Relaxed crystal structures

NaNiZr2F11 (C2/m), relaxed in r2SCAN+U:
{"group": "C2/m", "cell": {"a": 9.086, "b": 6.685, "c": 7.755, "beta": 116.33}, "sites": [["Na", "2a", 0, 0, 0], ["Ni", "2c", 0, 0, 0.5], ["Zr", "4i", 0.4926, 0, 0.7631], ["F", "2d", 0, 0.5, 0.5], ["F", "4g", 0, 0.3271, 0], ["F", "4i", 0.2442, 0, 0.65], ["F", "4i", 0.2677, 0, 0.1074], ["F", "8j", 0.0175, 0.203, 0.3147]]}

CsAgNiF6 (Imma), relaxed in r2SCAN+U:
{"group": "Imma", "cell": {"a": 7.355, "b": 7.586, "c": 10.565}, "sites": [["Cs", "4e", 0, 0.25, 0.6031], ["Ag", "4a", 0, 0, 0], ["Ni", "4c", 0.25, 0.25, 0.25], ["F", "4e", 0, 0.25, 0.3029], ["F", "4e", 0, 0.25, 0.9096], ["F", "16j", 0.2114, 0.066, 0.1231]]}

Rb2CuNiF6 (P4/mbm), relaxed in r2SCAN+U:
{"group": "P4/mbm", "cell": {"a": 5.836, "c": 8.067}, "sites": [["Rb", "4e", 0, 0, 0.2493], ["Cu", "2d", 0, 0.5, 0], ["Ni", "2c", 0, 0.5, 0.5], ["F", "4g", 0.2261, 0.7261, 0], ["F", "4h", 0.25, 0.75, 0.5], ["F", "4f", 0, 0.5, 0.2505]]}

Rb2CuNiF6 (C2), relaxed in r2SCAN+U:
{"group": "C2", "cell": {"a": 9.925, "b": 5.854, "c": 9.945, "beta": 107.6}, "sites": [["Rb", "2a", 0, 0.5, 0], ["Rb", "2b", 0, 0.0291, 0.5], ["Rb", "4c", 0.2544, 0.0144, 0.2487], ["Cu", "4c", 0.8819, 1.0042, 0.1297], ["Ni", "4c", 0.6298, 0.0241, 0.378], ["F", "2a", 0, 0.9935, 0], ["F", "2b", 0, 0.5332, 0.5], ["F", "4c", 0.7592, 0.0129, 0.2531], ["F", "4c", 0.7358, 0.7219, 0.9875], ["F", "4c", 0.0144, 0.2846, 0.26], ["F", "4c", 1.001, 0.7741, 0.2462], ["F", "4c", 0.7474, 0.2772, 0.4954]]}

CuNiF4 (I41md), relaxed in r2SCAN+U:
{"group": "I4_1md", "cell": {"a": 6.479, "c": 6.352}, "sites": [["Cu", "4a", 0, 0, 0], ["Ni", "4a", 0, 0, 0.4979], ["F", "8b", 0, 0.1967, 0.7402], ["F", "8b", 0, 0.208, 0.257]]}
